Relaxed crystal structures

Th3As4 (I-43d), relaxed in r2SCAN+rVV10:
{"group": "I-43d", "cell": {"a": 8.872}, "sites": [["Th", "12a", 0.375, 0, 0.25], ["As", "16c", 0.0782, 0.0782, 0.0782]]}

As4S4 (C2/c), relaxed in r2SCAN+rVV10:
{"group": "C2/c", "cell": {"a": 9.956, "b": 9.287, "c": 8.893, "beta": 102.72}, "sites": [["As", "8f", 0.0027, 0.2048, 0.9462], ["As", "8f", 0.1622, 0.4038, 0.8735], ["S", "8f", 0.2015, 0.3047, 0.6587], ["S", "4e", 0, 0.0528, 0.75], ["S", "4e", 0, 0.5564, 0.75]]}

Hf3As4 (I-43d), relaxed in r2SCAN+rVV10:
{"group": "I-43d", "cell": {"a": 8.081}, "sites": [["Hf", "12a", 0.375, 0, 0.25], ["As", "16c", 0.0772, 0.0772, 0.0772]]}
